Relaxed structures from a DFT study of Mo(C6H6)2 adsorbed on bare Cu2O(111)

They can include metastable forms and reference structures, such as a clean host or a free molecule. Learned potentials proposed many of the starting structures, and made any amorphous part.

A slab (C12Cu64H12MoO32), relaxed in r2SCAN+rVV10 with the first 48 atoms held:
121
Lattice="11.9648 0 0 -5.9824 10.3618 0 0 0 30" pbc="T T F"
O 3.5 1.739 5
O 9.482 1.739 5
O 0.509 6.92 5
O 6.491 6.92 5
Cu -1.04 2.603 5.627
Cu 4.942 2.603 5.627
Cu -4.031 7.784 5.627
Cu 1.951 7.784 5.627
Cu 3.378 0.077 5.687
Cu 9.361 0.077 5.687
Cu 2.124 2.662 5.716
Cu 8.107 2.662 5.716
Cu 0.387 5.258 5.687
Cu 6.369 5.258 5.687
Cu -0.867 7.843 5.716
Cu 5.116 7.843 5.716
O 0.505 3.472 6.111
O 6.487 3.472 6.111
O -2.486 8.653 6.111
O 3.496 8.653 6.111
Cu -2.011 4.684 6.224
Cu 3.971 4.684 6.224
Cu -5.002 9.865 6.224
Cu 0.98 9.865 6.224
O -0.15 0.395 7.472
O 5.833 0.395 7.472
O -3.141 5.576 7.472
O 2.841 5.576 7.472
Cu 0.05 3.676 7.914
Cu 6.032 3.676 7.914
Cu -2.941 8.857 7.914
Cu 3.041 8.857 7.914
Cu 1.334 1.229 8.211
Cu 4.325 1.218 8.158
Cu 7.316 1.229 8.211
Cu 10.307 1.218 8.158
Cu -1.658 6.41 8.211
Cu 1.334 6.399 8.158
Cu 4.325 6.41 8.211
Cu 7.316 6.399 8.158
Cu 2.772 3.872 8.253
Cu 8.754 3.872 8.253
Cu -0.219 9.053 8.253
Cu 5.763 9.053 8.253
O 2.842 2.11 8.836
O 8.824 2.11 8.836
O -0.149 7.291 8.836
O 5.833 7.291 8.836
O -0.36 3.693 9.717
O 5.755 3.881 9.738
O -3.237 9.046 9.739
O 2.864 9.024 9.762
Cu 1.149 4.573 10.335
Cu 4.2 4.685 10.338
Cu 1.335 9.947 10.285
Cu 5.795 2.161 10.427
Cu -1.82 4.638 10.422
Cu 7.24 4.733 10.449
Cu -3.213 7.324 10.434
Cu 2.765 7.272 10.367
Cu -1.729 9.93 10.367
Cu 4.342 9.846 10.548
Cu -4.682 9.916 10.537
Cu -0.301 2.061 10.607
Cu 8.8 1.917 10.667
Cu 2.788 2.105 10.67
Cu -0.048 7.133 10.659
Cu 5.917 7.312 10.665
O 2.629 5.503 10.915
O 5.778 0.41 10.991
O 8.707 5.615 11.136
O -0.187 0.359 11.335
Cu -0.283 4.913 12.363
O 8.741 1.753 12.501
O 2.768 2.148 12.511
O 0.063 6.863 12.47
O 6.028 7.303 12.505
Cu 0.249 9.714 12.493
Cu 7.219 2.808 12.638
Cu 10.206 3.02 12.668
Cu 3.38 5.524 12.674
Cu 2.934 0.298 12.752
Cu 4.332 3.104 12.814
Cu 5.853 5.497 12.824
Cu -1.406 7.932 12.814
Cu -4.338 8.209 12.778
Cu -2.6 5.297 12.915
Cu 4.334 7.909 12.9
Cu 2.686 10.31 12.856
Cu 1.54 7.775 13.014
Cu 0.198 0.185 13.164
Cu 1.705 3.467 13.237
O -2.789 8.957 13.349
O 5.893 3.795 13.396
O 2.918 8.705 13.684
O 0.659 4.524 14.284
H 7.9 5.719 14.525
H 10.368 0.132 14.912
H 0.153 1.921 14.929
H 7.991 3.251 14.861
Mo -1.062 4.532 14.858
C 0.436 0.887 15.126
C 8.688 5.275 15.141
C 5.423 10.246 15.124
C 8.68 3.883 15.409
C 1.731 0.582 15.588
H 2.489 1.359 15.598
H -2.284 7.177 15.555
H 4.971 8.191 15.59
C 5.742 8.953 15.581
C -2.31 6.121 15.785
C -4.946 8.676 16.037
C -3.961 9.673 16.044
C 9.641 3.301 16.271
H 9.659 2.232 16.426
H 7.258 7.683 16.399
H -2.962 9.443 16.393
C -1.467 5.555 16.785
C -1.457 4.155 17.013
H -0.713 6.176 17.253
H -0.711 3.724 17.668

A slab (C12Cu64H12MoO32), relaxed in r2SCAN+rVV10 with the first 48 atoms held:
121
Lattice="11.9648 0 0 -5.9824 10.3618 0 0 0 30" pbc="T T F"
O 3.5 1.739 5
O 9.482 1.739 5
O 0.509 6.92 5
O 6.491 6.92 5
Cu -1.04 2.603 5.627
Cu 4.942 2.603 5.627
Cu -4.031 7.784 5.627
Cu 1.951 7.784 5.627
Cu 3.378 0.077 5.687
Cu 9.361 0.077 5.687
Cu 2.124 2.662 5.716
Cu 8.107 2.662 5.716
Cu 0.387 5.258 5.687
Cu 6.369 5.258 5.687
Cu -0.867 7.843 5.716
Cu 5.116 7.843 5.716
O 0.505 3.472 6.111
O 6.487 3.472 6.111
O -2.486 8.653 6.111
O 3.496 8.653 6.111
Cu -2.011 4.684 6.224
Cu 3.971 4.684 6.224
Cu -5.002 9.865 6.224
Cu 0.98 9.865 6.224
O -0.15 0.395 7.472
O 5.833 0.395 7.472
O -3.141 5.576 7.472
O 2.841 5.576 7.472
Cu 0.05 3.676 7.914
Cu 6.032 3.676 7.914
Cu -2.941 8.857 7.914
Cu 3.041 8.857 7.914
Cu 1.334 1.229 8.211
Cu 4.325 1.218 8.158
Cu 7.316 1.229 8.211
Cu 10.307 1.218 8.158
Cu -1.658 6.41 8.211
Cu 1.334 6.399 8.158
Cu 4.325 6.41 8.211
Cu 7.316 6.399 8.158
Cu 2.772 3.872 8.253
Cu 8.754 3.872 8.253
Cu -0.219 9.053 8.253
Cu 5.763 9.053 8.253
O 2.842 2.11 8.836
O 8.824 2.11 8.836
O -0.149 7.291 8.836
O 5.833 7.291 8.836
O -0.245 3.949 9.729
O -3.307 8.78 9.738
O 2.776 9.092 9.746
O 5.828 3.756 9.761
Cu 4.328 4.731 10.261
Cu 1.28 4.817 10.341
Cu -4.708 9.861 10.298
Cu 1.184 9.855 10.317
Cu 5.714 2.007 10.38
Cu -0.185 2.222 10.405
Cu 2.823 7.372 10.43
Cu -1.825 9.659 10.422
Cu 4.287 9.98 10.357
Cu -1.739 4.71 10.544
Cu -3.261 7.093 10.536
Cu 2.795 1.804 10.648
Cu 7.304 4.552 10.581
Cu 8.934 2.122 10.668
Cu 5.728 7.022 10.655
Cu -0.106 7.337 10.668
O 5.606 0.267 11.02
O -0.17 0.472 10.984
O 2.831 5.617 10.977
O 8.729 5.432 11.393
Cu 3.095 4.37 12.376
O 2.728 1.435 12.468
O 9.083 2.124 12.512
O 5.552 6.666 12.473
O -0.023 7.412 12.51
Cu 5.944 9.656 12.455
Cu 6.655 0.343 12.599
Cu 0.067 5.574 12.723
Cu 1.437 2.694 12.799
Cu -1.318 3.082 12.753
Cu 5.544 4.847 12.812
Cu -1.772 7.917 12.804
Cu 4.273 2.338 12.914
Cu 7.355 2.67 12.878
Cu 7.084 7.59 12.909
Cu 4.279 7.931 12.895
Cu 1.517 8.354 12.894
Cu -3.469 10.02 12.869
Cu 9.052 0.338 12.964
Cu -2.666 5.331 13.213
O 0.212 3.877 13.331
O 5.738 3.184 13.508
O -3.375 8.35 13.539
O 3.039 9.021 13.611
H -3.639 6.753 15.103
C -2.026 5.264 15.236
C 8.548 5.697 15.204
H -1.237 6.009 15.211
H 6.472 5.051 15.448
C 7.511 4.748 15.49
H -0.671 3.602 15.638
C -1.706 3.91 15.611
C 7.851 3.389 15.723
C 9.205 2.977 15.796
H 7.059 2.675 15.915
H 9.437 1.944 16.031
Mo 8.935 4.732 17.209
H -1.295 6.959 18.424
H -3.747 7.482 18.351
C -2.023 6.189 18.648
C -3.411 6.486 18.615
C 7.61 5.479 18.927
H 6.551 5.7 18.871
H -0.54 4.651 18.998
C -1.597 4.887 18.996
C 8.035 4.164 19.23
C 9.422 3.868 19.264
H 7.307 3.392 19.447
H 9.756 2.864 19.495

A slab (C12Cu64H12MoO32), relaxed in r2SCAN+rVV10 with the first 48 atoms held:
121
Lattice="11.9648 0 0 -5.9824 10.3618 0 0 0 30" pbc="T T F"
O 3.5 1.739 5
O 9.482 1.739 5
O 0.509 6.92 5
O 6.491 6.92 5
Cu -1.04 2.603 5.627
Cu 4.942 2.603 5.627
Cu -4.031 7.784 5.627
Cu 1.951 7.784 5.627
Cu 3.378 0.077 5.687
Cu 9.361 0.077 5.687
Cu 2.124 2.662 5.716
Cu 8.107 2.662 5.716
Cu 0.387 5.258 5.687
Cu 6.369 5.258 5.687
Cu -0.867 7.843 5.716
Cu 5.116 7.843 5.716
O 0.505 3.472 6.111
O 6.487 3.472 6.111
O -2.486 8.653 6.111
O 3.496 8.653 6.111
Cu -2.011 4.684 6.224
Cu 3.971 4.684 6.224
Cu -5.002 9.865 6.224
Cu 0.98 9.865 6.224
O -0.15 0.395 7.472
O 5.833 0.395 7.472
O -3.141 5.576 7.472
O 2.841 5.576 7.472
Cu 0.05 3.676 7.914
Cu 6.032 3.676 7.914
Cu -2.941 8.857 7.914
Cu 3.041 8.857 7.914
Cu 1.334 1.229 8.211
Cu 4.325 1.218 8.158
Cu 7.316 1.229 8.211
Cu 10.307 1.218 8.158
Cu -1.658 6.41 8.211
Cu 1.334 6.399 8.158
Cu 4.325 6.41 8.211
Cu 7.316 6.399 8.158
Cu 2.772 3.872 8.253
Cu 8.754 3.872 8.253
Cu -0.219 9.053 8.253
Cu 5.763 9.053 8.253
O 2.842 2.11 8.836
O 8.824 2.11 8.836
O -0.149 7.291 8.836
O 5.833 7.291 8.836
O -0.237 3.934 9.734
O -3.299 8.793 9.736
O 2.772 9.087 9.745
O 5.813 3.755 9.759
Cu 4.317 4.726 10.276
Cu -4.702 9.874 10.29
Cu 1.183 9.863 10.31
Cu 5.718 2.01 10.39
Cu -0.188 2.208 10.413
Cu 1.282 4.804 10.357
Cu 2.822 7.367 10.43
Cu -1.819 9.672 10.426
Cu 4.284 9.97 10.356
Cu -1.736 4.693 10.535
Cu -3.261 7.098 10.516
Cu 7.296 4.548 10.565
Cu 2.772 1.84 10.653
Cu 8.923 2.09 10.668
Cu 5.751 7.015 10.659
Cu -0.087 7.316 10.666
O 5.612 0.274 11.033
O -0.177 0.459 10.993
O 2.827 5.617 10.991
O 8.728 5.429 11.359
Cu 3.082 4.397 12.414
Cu 5.959 9.59 12.421
O 2.688 1.501 12.474
O 9.047 2.04 12.511
O 5.606 6.623 12.478
O 0.005 7.37 12.508
Cu 6.641 0.215 12.627
Cu -1.365 3.017 12.744
Cu 7.303 2.579 12.826
Cu 1.384 2.734 12.846
Cu 5.557 4.81 12.832
Cu 0.044 5.536 12.754
Cu -1.741 7.908 12.77
Cu -3.463 10.066 12.812
Cu 4.247 2.359 12.945
Cu 7.133 7.556 12.924
Cu 4.319 7.863 12.917
Cu 1.551 8.276 12.923
Cu 9.047 0.251 12.962
Cu -2.711 5.382 13.189
O 0.103 3.849 13.411
O 5.745 3.148 13.54
O -3.341 8.397 13.462
O 3.073 8.943 13.635
H 8.64 3.476 14.833
C 8.612 4.534 15.078
H -1.16 4.758 15.076
C -2.104 5.281 15.197
H 6.456 4.578 15.391
C 7.377 5.141 15.486
C -2.129 6.605 15.761
C 7.382 6.49 15.929
H -1.203 7.159 15.855
C -3.372 7.208 16.073
H 6.447 6.954 16.225
H -3.394 8.224 16.445
Mo 8.802 5.247 17.208
H 9.067 2.267 17.865
H -0.769 3.568 18.136
C 9.046 3.26 18.298
C -1.714 3.998 18.446
H 6.898 3.273 18.571
C 7.819 3.825 18.716
C -1.754 5.291 19.02
H -0.84 5.865 19.112
C 7.773 5.139 19.242
C -2.987 5.872 19.399
H 6.827 5.575 19.539
H -3.012 6.875 19.806

A slab (C12Cu64H12MoO32), relaxed in r2SCAN+rVV10 with the first 48 atoms held:
121
Lattice="11.9648 0 0 -5.9824 10.3618 0 0 0 30" pbc="T T F"
O 3.5 1.739 5
O 9.482 1.739 5
O 0.509 6.92 5
O 6.491 6.92 5
Cu -1.04 2.603 5.627
Cu 4.942 2.603 5.627
Cu -4.031 7.784 5.627
Cu 1.951 7.784 5.627
Cu 3.378 0.077 5.687
Cu 9.361 0.077 5.687
Cu 2.124 2.662 5.716
Cu 8.107 2.662 5.716
Cu 0.387 5.258 5.687
Cu 6.369 5.258 5.687
Cu -0.867 7.843 5.716
Cu 5.116 7.843 5.716
O 0.505 3.472 6.111
O 6.487 3.472 6.111
O -2.486 8.653 6.111
O 3.496 8.653 6.111
Cu -2.011 4.684 6.224
Cu 3.971 4.684 6.224
Cu -5.002 9.865 6.224
Cu 0.98 9.865 6.224
O -0.15 0.395 7.472
O 5.833 0.395 7.472
O -3.141 5.576 7.472
O 2.841 5.576 7.472
Cu 0.05 3.676 7.914
Cu 6.032 3.676 7.914
Cu -2.941 8.857 7.914
Cu 3.041 8.857 7.914
Cu 1.334 1.229 8.211
Cu 4.325 1.218 8.158
Cu 7.316 1.229 8.211
Cu 10.307 1.218 8.158
Cu -1.658 6.41 8.211
Cu 1.334 6.399 8.158
Cu 4.325 6.41 8.211
Cu 7.316 6.399 8.158
Cu 2.772 3.872 8.253
Cu 8.754 3.872 8.253
Cu -0.219 9.053 8.253
Cu 5.763 9.053 8.253
O 2.842 2.11 8.836
O 8.824 2.11 8.836
O -0.149 7.291 8.836
O 5.833 7.291 8.836
O -0.368 3.73 9.736
O 5.828 3.995 9.744
O -3.215 8.912 9.764
O 2.804 8.999 9.761
Cu 4.215 4.726 10.306
Cu 1.288 9.952 10.285
Cu 5.806 2.264 10.396
Cu 1.132 4.586 10.413
Cu 2.735 7.25 10.376
Cu -1.749 9.9 10.35
Cu -0.291 2.025 10.475
Cu 7.33 4.756 10.544
Cu -4.674 9.831 10.468
Cu 4.314 9.817 10.499
Cu 8.723 1.944 10.639
Cu -1.785 4.621 10.563
Cu -3.166 7.225 10.602
Cu -0.234 7.152 10.643
Cu 2.941 2.223 10.656
Cu 5.931 7.317 10.666
O 5.731 0.497 10.898
O 2.635 5.496 10.972
O -0.173 0.319 11.204
O -3.177 5.525 11.404
O 8.609 1.722 12.44
O 3.053 2.356 12.487
O -0.272 7.012 12.464
O 6.004 7.378 12.51
Cu 0.088 9.922 12.5
Cu 3.595 5.562 12.602
Cu -0.236 5.173 12.706
Cu 2.552 10.259 12.739
Cu 2.983 0.541 12.816
Cu 10.209 2.651 12.798
Cu 4.278 7.937 12.821
Cu -1.657 8.225 12.755
Cu -4.439 8.363 12.814
Cu 7.288 2.925 12.895
Cu 1.378 2.976 12.897
Cu 1.291 7.857 12.915
Cu 0.202 0.747 13.017
Cu 4.561 3.282 12.987
Cu 5.98 5.616 13.033
Cu 9.081 4.83 13.204
O -0.25 3.526 13.528
O 2.779 8.637 13.532
O -2.99 9.22 13.459
O 6.06 3.961 13.73
H 4.776 9.797 14.431
H -1.016 6.685 14.452
C 11.017 0.455 14.722
H -3.459 6.109 14.667
H 8.943 1.171 14.803
H 1.145 0.091 15.146
C 0.337 0.821 15.091
C 9.949 1.355 15.163
C -2.682 5.518 15.183
C -1.346 6.031 15.248
Mo -1.251 3.632 15.475
C 0.406 2.008 15.976
H 1.388 2.397 16.224
C -0.408 5.644 16.212
H 0.603 6.028 16.195
H 7.841 4.28 16.283
C 8.861 4.642 16.264
C 10.055 1.765 16.533
C -0.607 2.062 16.976
H 9.198 1.795 17.194
C -0.889 4.861 17.303
C -2.259 4.514 17.381
H -0.416 2.372 17.995
H -0.225 4.62 18.121
H 9.38 3.896 18.211

A slab (C12Cu64H12MoO32), relaxed in r2SCAN+rVV10 with the first 48 atoms held:
121
Lattice="11.9648 0 0 -5.9824 10.3618 0 0 0 30" pbc="T T F"
O 3.5 1.739 5
O 9.482 1.739 5
O 0.509 6.92 5
O 6.491 6.92 5
Cu -1.04 2.603 5.627
Cu 4.942 2.603 5.627
Cu -4.031 7.784 5.627
Cu 1.951 7.784 5.627
Cu 3.378 0.077 5.687
Cu 9.361 0.077 5.687
Cu 2.124 2.662 5.716
Cu 8.107 2.662 5.716
Cu 0.387 5.258 5.687
Cu 6.369 5.258 5.687
Cu -0.867 7.843 5.716
Cu 5.116 7.843 5.716
O 0.505 3.472 6.111
O 6.487 3.472 6.111
O -2.486 8.653 6.111
O 3.496 8.653 6.111
Cu -2.011 4.684 6.224
Cu 3.971 4.684 6.224
Cu -5.002 9.865 6.224
Cu 0.98 9.865 6.224
O -0.15 0.395 7.472
O 5.833 0.395 7.472
O -3.141 5.576 7.472
O 2.841 5.576 7.472
Cu 0.05 3.676 7.914
Cu 6.032 3.676 7.914
Cu -2.941 8.857 7.914
Cu 3.041 8.857 7.914
Cu 1.334 1.229 8.211
Cu 4.325 1.218 8.158
Cu 7.316 1.229 8.211
Cu 10.307 1.218 8.158
Cu -1.658 6.41 8.211
Cu 1.334 6.399 8.158
Cu 4.325 6.41 8.211
Cu 7.316 6.399 8.158
Cu 2.772 3.872 8.253
Cu 8.754 3.872 8.253
Cu -0.219 9.053 8.253
Cu 5.763 9.053 8.253
O 2.842 2.11 8.836
O 8.824 2.11 8.836
O -0.149 7.291 8.836
O 5.833 7.291 8.836
O -0.262 3.748 9.738
O 5.72 3.751 9.739
O -3.231 8.941 9.742
O 2.749 8.94 9.738
Cu 1.255 4.691 10.274
Cu 7.238 4.696 10.272
Cu -4.73 9.886 10.301
Cu 1.253 9.893 10.298
Cu -0.249 2.022 10.432
Cu 5.742 2.024 10.431
Cu -1.742 4.64 10.392
Cu 4.239 4.638 10.395
Cu -3.206 7.214 10.431
Cu 2.772 7.211 10.42
Cu -1.729 9.806 10.393
Cu 4.253 9.805 10.394
Cu 2.718 1.812 10.66
Cu 8.708 1.81 10.66
Cu -0.165 6.992 10.663
Cu 5.857 6.997 10.664
O 5.724 0.303 11.114
O 11.71 0.301 11.112
O 2.755 5.488 11.093
O 8.741 5.488 11.094
Cu 8.432 4.075 12.337
O 8.61 1.283 12.448
Cu 2.435 4.105 12.365
Cu 0.085 9.276 12.377
Cu 6.052 9.283 12.388
O 2.619 1.309 12.459
O -0.133 6.473 12.461
O 5.92 6.476 12.461
Cu 2.65 9.833 12.846
Cu 7.09 2.202 12.936
Cu 4.108 2.308 12.888
Cu 10.1 2.288 12.891
Cu -0.133 4.675 12.878
Cu 5.872 4.676 12.864
Cu 1.406 7.366 12.921
Cu 4.409 7.45 12.868
Cu -1.602 7.495 12.907
Cu -3.343 9.876 12.892
Cu 1.104 2.22 12.951
Cu 7.417 7.412 12.969
O 2.896 8.166 13.527
O -0.367 3.033 13.587
O 5.61 3.034 13.563
O -3.085 8.241 13.609
C 9.382 0.003 15.722
H 1.516 9.288 15.699
H 3.999 9.462 15.684
C 1.983 10.265 15.729
H 6.09 1.008 15.778
C 7.173 1.078 15.77
C 10.003 1.277 15.758
H 11.084 1.361 15.751
C 7.795 2.354 15.81
C 9.21 2.453 15.803
H 7.181 3.247 15.84
H 9.692 3.424 15.826
Mo 8.598 1.116 17.543
H 1.528 9.162 19.212
H 4.021 9.332 19.205
H 6.114 0.872 19.308
C 7.194 0.946 19.323
C 10.024 1.14 19.316
H 11.104 1.215 19.295
C 2.004 10.133 19.272
C 3.418 10.23 19.266
C 7.818 2.218 19.374
C 9.232 2.315 19.371
H 7.213 3.116 19.396
H 9.708 3.287 19.389

A slab (C12Cu64H12MoO32), relaxed in r2SCAN+rVV10 with the first 48 atoms held:
121
Lattice="11.9648 0 0 -5.9824 10.3618 0 0 0 30" pbc="T T F"
O 3.5 1.739 5
O 9.482 1.739 5
O 0.509 6.92 5
O 6.491 6.92 5
Cu -1.04 2.603 5.627
Cu 4.942 2.603 5.627
Cu -4.031 7.784 5.627
Cu 1.951 7.784 5.627
Cu 3.378 0.077 5.687
Cu 9.361 0.077 5.687
Cu 2.124 2.662 5.716
Cu 8.107 2.662 5.716
Cu 0.387 5.258 5.687
Cu 6.369 5.258 5.687
Cu -0.867 7.843 5.716
Cu 5.116 7.843 5.716
O 0.505 3.472 6.111
O 6.487 3.472 6.111
O -2.486 8.653 6.111
O 3.496 8.653 6.111
Cu -2.011 4.684 6.224
Cu 3.971 4.684 6.224
Cu -5.002 9.865 6.224
Cu 0.98 9.865 6.224
O -0.15 0.395 7.472
O 5.833 0.395 7.472
O -3.141 5.576 7.472
O 2.841 5.576 7.472
Cu 0.05 3.676 7.914
Cu 6.032 3.676 7.914
Cu -2.941 8.857 7.914
Cu 3.041 8.857 7.914
Cu 1.334 1.229 8.211
Cu 4.325 1.218 8.158
Cu 7.316 1.229 8.211
Cu 10.307 1.218 8.158
Cu -1.658 6.41 8.211
Cu 1.334 6.399 8.158
Cu 4.325 6.41 8.211
Cu 7.316 6.399 8.158
Cu 2.772 3.872 8.253
Cu 8.754 3.872 8.253
Cu -0.219 9.053 8.253
Cu 5.763 9.053 8.253
O 2.842 2.11 8.836
O 8.824 2.11 8.836
O -0.149 7.291 8.836
O 5.833 7.291 8.836
O -0.316 3.788 9.73
O 5.71 3.988 9.722
O 2.731 9.018 9.742
O -3.158 8.89 9.755
Cu 4.298 9.837 10.301
Cu 1.262 9.986 10.307
Cu -0.174 2.054 10.381
Cu 5.681 2.267 10.401
Cu 1.195 4.633 10.408
Cu 4.178 4.763 10.432
Cu 2.708 7.308 10.438
Cu -4.612 9.832 10.406
Cu -1.733 9.922 10.354
Cu -1.771 4.625 10.534
Cu 7.216 4.718 10.532
Cu -3.184 7.188 10.52
Cu 2.706 2.021 10.675
Cu 8.647 2.064 10.674
Cu -0.25 7.082 10.672
Cu 5.788 7.308 10.678
O 5.737 0.512 10.941
O -0.16 0.304 10.985
O 2.643 5.585 11.089
O 8.728 5.486 11.294
Cu 2.83 0.574 12.491
O 8.495 1.984 12.529
Cu 3.958 2.781 12.485
O -0.32 6.881 12.525
O 5.78 7.372 12.533
Cu -0.016 9.859 12.503
Cu 10.897 0.191 12.639
Cu 1.517 2.669 12.574
Cu 6.894 2.907 12.714
Cu 5.616 5.523 12.747
Cu -4.571 8.317 12.696
Cu 10.248 2.596 12.754
Cu -0.175 5.031 12.753
Cu -1.73 8.096 12.775
Cu 8.479 0.162 12.924
Cu 2.706 5.219 12.893
Cu 4.146 8.19 12.869
Cu 1.187 7.862 12.951
Cu 8.466 5.889 13.11
O -0.11 3.272 13.235
O -3.083 9.233 13.232
O 5.388 3.776 13.34
O 2.589 8.823 13.558
H 4.972 0.579 14.454
O 3.186 4.832 14.601
H 7.379 4.452 14.904
C 8.304 5.01 15.025
C -3.7 6.423 15.124
H 7.31 6.941 15.113
H 9.543 3.25 15.203
Mo 4.164 3.471 15.174
C 4.844 1.273 15.281
H 6.895 1.93 15.264
C -2.451 4.332 15.266
H 2.704 0.877 15.443
C -2.523 7.124 15.474
C -1.305 5.04 15.592
H -2.561 8.203 15.56
C -1.347 6.436 15.707
C 3.532 1.459 15.824
C 5.939 2.014 15.771
H -0.377 4.507 15.757
H -0.446 6.981 15.963
C 5.737 3.065 16.703
C 3.366 2.36 16.919
H 6.556 3.688 17.031
H 2.368 2.559 17.289
C 4.437 3.217 17.31
H 4.277 3.996 18.041

A slab (C12Cu64H12MoO32), relaxed in r2SCAN+rVV10 with the first 48 atoms held:
121
Lattice="11.9648 0 0 -5.9824 10.3618 0 0 0 30" pbc="T T F"
O 3.5 1.739 5
O 9.482 1.739 5
O 0.509 6.92 5
O 6.491 6.92 5
Cu -1.04 2.603 5.627
Cu 4.942 2.603 5.627
Cu -4.031 7.784 5.627
Cu 1.951 7.784 5.627
Cu 3.378 0.077 5.687
Cu 9.361 0.077 5.687
Cu 2.124 2.662 5.716
Cu 8.107 2.662 5.716
Cu 0.387 5.258 5.687
Cu 6.369 5.258 5.687
Cu -0.867 7.843 5.716
Cu 5.116 7.843 5.716
O 0.505 3.472 6.111
O 6.487 3.472 6.111
O -2.486 8.653 6.111
O 3.496 8.653 6.111
Cu -2.011 4.684 6.224
Cu 3.971 4.684 6.224
Cu -5.002 9.865 6.224
Cu 0.98 9.865 6.224
O -0.15 0.395 7.472
O 5.833 0.395 7.472
O -3.141 5.576 7.472
O 2.841 5.576 7.472
Cu 0.05 3.676 7.914
Cu 6.032 3.676 7.914
Cu -2.941 8.857 7.914
Cu 3.041 8.857 7.914
Cu 1.334 1.229 8.211
Cu 4.325 1.218 8.158
Cu 7.316 1.229 8.211
Cu 10.307 1.218 8.158
Cu -1.658 6.41 8.211
Cu 1.334 6.399 8.158
Cu 4.325 6.41 8.211
Cu 7.316 6.399 8.158
Cu 2.772 3.872 8.253
Cu 8.754 3.872 8.253
Cu -0.219 9.053 8.253
Cu 5.763 9.053 8.253
O 2.842 2.11 8.836
O 8.824 2.11 8.836
O -0.149 7.291 8.836
O 5.833 7.291 8.836
O 5.718 3.743 9.743
O -3.393 9.02 9.716
O 2.914 9.212 9.739
O -0.118 3.842 9.776
Cu -1.676 4.693 10.32
Cu -3.323 7.278 10.348
Cu 1.283 9.892 10.306
Cu 5.659 2 10.359
Cu 7.211 4.621 10.402
Cu 4.296 4.721 10.409
Cu 1.359 4.766 10.419
Cu 2.892 7.478 10.401
Cu -1.862 9.815 10.392
Cu 4.393 10.057 10.529
Cu -4.776 9.954 10.554
Cu 2.804 2.039 10.664
Cu -0.073 2.21 10.668
Cu 9.013 2.29 10.659
Cu 5.802 7.186 10.658
Cu -0.067 7.44 10.652
O 8.728 5.52 10.931
O 5.674 0.248 10.97
O 2.849 5.721 10.973
O -0.16 0.522 11.438
Cu 6.713 0.83 12.446
O 2.824 1.968 12.498
O 9.25 2.571 12.487
Cu -2.223 5.929 12.467
O 5.757 7.09 12.492
O 0.059 7.714 12.462
Cu 4.333 8.274 12.623
Cu 5.796 5.255 12.721
Cu 2.768 0.147 12.774
Cu 4.453 2.79 12.813
Cu 2.785 5.495 12.846
Cu 7.346 7.981 12.781
Cu 1.575 8.699 12.771
Cu 9.102 0.764 12.856
Cu 7.52 3.062 12.885
Cu 1.499 3.226 12.889
Cu -1.255 3.63 12.932
Cu -1.632 8.237 12.888
Cu 0.132 5.987 13.11
Cu 0.087 0.079 13.271
O 3.114 9.396 13.374
O 5.92 3.611 13.477
O -3.197 8.84 13.492
O 0.223 4.274 13.887
H 4.394 6.379 14.545
Mo 1.683 4.931 15.007
H 2.476 7.854 15.13
H 5.124 8.899 15.075
H -4.434 9.609 15.136
C 3.667 6.048 15.283
C 5.385 9.937 15.25
C -5.227 10.335 15.283
H 4.56 4.083 15.489
H 9.327 0.155 15.614
C 10.358 0.481 15.636
C 2.585 6.9 15.632
C 1.075 1.28 15.71
H 2.113 1.593 15.736
C 3.777 4.746 15.836
C 10.696 1.745 16.081
C 0.074 2.136 16.129
H 9.922 2.432 16.402
H 0.33 3.122 16.502
C 1.641 6.481 16.606
C 2.852 4.341 16.832
H 0.804 7.114 16.864
C 1.815 5.22 17.234
H 2.916 3.35 17.264
H 1.057 4.866 17.922
